Relaxed structures: TlAlPo2

Biaxial strain was applied to TlAlPo2 in the (001) plane. Positive strain is tensile. Indices refer to the conventional cell of the ordered crystal (I4/mcm). The atoms and the rest of the lattice relaxed, so that the only stress is the imposed one.

TlAlPo2 (I4/mcm), relaxed in r2SCAN (VASP):
{"group": "I4/mcm", "cell": {"a": 8.813, "c": 6.998}, "sites": [["Al", "4b", 0, 0.5, 0.25], ["Po", "8h", 0.1699, 0.3301, 0.5], ["Tl", "4a", 0, 0, 0.25]]}

TlAlPo2 (I4/mcm), relaxed in rSCAN (VASP):
{"group": "I4/mcm", "cell": {"a": 8.828, "c": 7.004}, "sites": [["Al", "4b", 0, 0.5, 0.25], ["Po", "8h", 0.1701, 0.3299, 0.5], ["Tl", "4a", 0, 0, 0.25]]}

TlAlPo2 (I4/mcm), relaxed in LDA (SIESTA):
{"group": "I4/mcm", "cell": {"a": 8.448, "c": 6.883}, "sites": [["Al", "4b", 0, 0.5, 0.25], ["Po", "8h", 0.1792, 0.3208, 0.5], ["Tl", "4a", 0, 0, 0.25]]}

TlAlPo2 (I4/mcm), +1.5% biaxial strain in the (001) plane, relaxed in HSE06 (VASP):
{"group": "I4/mcm", "cell": {"a": 8.922, "c": 6.942}, "sites": [["Al", "4b", 0, 0.5, 0.25], ["Po", "8h", 0.1684, 0.3316, 0.5], ["Tl", "4a", 0, 0, 0.25]]}

TlAlPo2 (I4/mcm), +1.5% biaxial strain in the (001) plane, relaxed in PBEsol (VASP):
{"group": "I4/mcm", "cell": {"a": 8.681, "c": 6.841}, "sites": [["Al", "4b", 0, 0.5, 0.25], ["Po", "8h", 0.1757, 0.3243, 0.5], ["Tl", "4a", 0, 0, 0.25]]}

TlAlPo2 (I4/mcm), +1.5% biaxial strain in the (001) plane, relaxed in r2SCAN (VASP):
{"group": "I4/mcm", "cell": {"a": 8.945, "c": 6.946}, "sites": [["Al", "4b", 0, 0.5, 0.25], ["Po", "8h", 0.1684, 0.3316, 0.5], ["Tl", "4a", 0, 0, 0.25]]}

TlAlPo2 (I4/mcm), +1.5% biaxial strain in the (001) plane, relaxed in rSCAN (VASP):
{"group": "I4/mcm", "cell": {"a": 8.961, "c": 6.953}, "sites": [["Al", "4b", 0, 0.5, 0.25], ["Po", "8h", 0.1686, 0.3314, 0.5], ["Tl", "4a", 0, 0, 0.25]]}

TlAlPo2 (I4/mcm), +1.5% biaxial strain in the (001) plane, relaxed in LDA (SIESTA):
{"group": "I4/mcm", "cell": {"a": 8.574, "c": 6.823}, "sites": [["Al", "4b", 0, 0.5, 0.25], ["Po", "8h", 0.1776, 0.3224, 0.5], ["Tl", "4a", 0, 0, 0.25]]}

TlAlPo2 (I4/mcm), +3% biaxial strain in the (001) plane, relaxed in HSE06 (VASP):
{"group": "I4/mcm", "cell": {"a": 9.054, "c": 6.892}, "sites": [["Al", "4b", 0, 0.5, 0.25], ["Po", "8h", 0.1668, 0.3332, 0.5], ["Tl", "4a", 0, 0, 0.25]]}

TlAlPo2 (I4/mcm), +3% biaxial strain in the (001) plane, relaxed in PBEsol (VASP):
{"group": "I4/mcm", "cell": {"a": 8.81, "c": 6.782}, "sites": [["Al", "4b", 0, 0.5, 0.25], ["Po", "8h", 0.1741, 0.3259, 0.5], ["Tl", "4a", 0, 0, 0.25]]}

TlAlPo2 (I4/mcm), +3% biaxial strain in the (001) plane, relaxed in r2SCAN (VASP):
{"group": "I4/mcm", "cell": {"a": 9.077, "c": 6.895}, "sites": [["Al", "4b", 0, 0.5, 0.25], ["Po", "8h", 0.1668, 0.3332, 0.5], ["Tl", "4a", 0, 0, 0.25]]}

TlAlPo2 (I4/mcm), +3% biaxial strain in the (001) plane, relaxed in rSCAN (VASP):
{"group": "I4/mcm", "cell": {"a": 9.094, "c": 6.902}, "sites": [["Al", "4b", 0, 0.5, 0.25], ["Po", "8h", 0.167, 0.333, 0.5], ["Tl", "4a", 0, 0, 0.25]]}

TlAlPo2 (I4/mcm), +3% biaxial strain in the (001) plane, relaxed in LDA (SIESTA):
{"group": "I4/mcm", "cell": {"a": 8.701, "c": 6.753}, "sites": [["Al", "4b", 0, 0.5, 0.25], ["Po", "8h", 0.1762, 0.3238, 0.5], ["Tl", "4a", 0, 0, 0.25]]}

TlAlPo2 (I4/mcm), +4.5% biaxial strain in the (001) plane, relaxed in HSE06 (VASP):
{"group": "I4/mcm", "cell": {"a": 9.186, "c": 6.844}, "sites": [["Al", "4b", 0, 0.5, 0.25], ["Po", "8h", 0.1652, 0.3348, 0.5], ["Tl", "4a", 0, 0, 0.25]]}

TlAlPo2 (I4/mcm), +4.5% biaxial strain in the (001) plane, relaxed in PBEsol (VASP):
{"group": "I4/mcm", "cell": {"a": 8.938, "c": 6.727}, "sites": [["Al", "4b", 0, 0.5, 0.25], ["Po", "8h", 0.1726, 0.3274, 0.5], ["Tl", "4a", 0, 0, 0.25]]}

TlAlPo2 (I4/mcm), +4.5% biaxial strain in the (001) plane, relaxed in r2SCAN (VASP):
{"group": "I4/mcm", "cell": {"a": 9.209, "c": 6.847}, "sites": [["Al", "4b", 0, 0.5, 0.25], ["Po", "8h", 0.1653, 0.3347, 0.5], ["Tl", "4a", 0, 0, 0.25]]}

TlAlPo2 (I4/mcm), +4.5% biaxial strain in the (001) plane, relaxed in rSCAN (VASP):
{"group": "I4/mcm", "cell": {"a": 9.226, "c": 6.854}, "sites": [["Al", "4b", 0, 0.5, 0.25], ["Po", "8h", 0.1654, 0.3346, 0.5], ["Tl", "4a", 0, 0, 0.25]]}

TlAlPo2 (I4/mcm), +4.5% biaxial strain in the (001) plane, relaxed in LDA (SIESTA):
{"group": "I4/mcm", "cell": {"a": 8.828, "c": 6.691}, "sites": [["Al", "4b", 0, 0.5, 0.25], ["Po", "8h", 0.1747, 0.3253, 0.5], ["Tl", "4a", 0, 0, 0.25]]}

TlAlPo2 (I4/mcm), +4.5% biaxial strain in the (001) plane, other dimensions held, relaxed in HSE06 (VASP):
{"group": "I4/mcm", "cell": {"a": 9.186, "c": 6.992}, "sites": [["Al", "4b", 0, 0.5, 0.25], ["Po", "8h", 0.1637, 0.3363, 0.5], ["Tl", "4a", 0, 0, 0.25]]}

TlAlPo2 (I4/mcm), +4.5% biaxial strain in the (001) plane, other dimensions held, relaxed in PBEsol (VASP):
{"group": "I4/mcm", "cell": {"a": 8.938, "c": 6.901}, "sites": [["Al", "4b", 0, 0.5, 0.25], ["Po", "8h", 0.1708, 0.3292, 0.5], ["Tl", "4a", 0, 0, 0.25]]}

TlAlPo2 (I4/mcm), +4.5% biaxial strain in the (001) plane, other dimensions held, relaxed in r2SCAN (VASP):
{"group": "I4/mcm", "cell": {"a": 9.209, "c": 6.998}, "sites": [["Al", "4b", 0, 0.5, 0.25], ["Po", "8h", 0.1638, 0.3362, 0.5], ["Tl", "4a", 0, 0, 0.25]]}

TlAlPo2 (I4/mcm), +4.5% biaxial strain in the (001) plane, other dimensions held, relaxed in rSCAN (VASP):
{"group": "I4/mcm", "cell": {"a": 9.226, "c": 7.004}, "sites": [["Al", "4b", 0, 0.5, 0.25], ["Po", "8h", 0.164, 0.336, 0.5], ["Tl", "4a", 0, 0, 0.25]]}

TlAlPo2 (I4/mcm), +4.5% biaxial strain in the (001) plane, other dimensions held, relaxed in LDA (SIESTA):
{"group": "I4/mcm", "cell": {"a": 8.828, "c": 6.884}, "sites": [["Al", "4b", 0, 0.5, 0.25], ["Po", "8h", 0.173, 0.327, 0.5], ["Tl", "4a", 0, 0, 0.25]]}
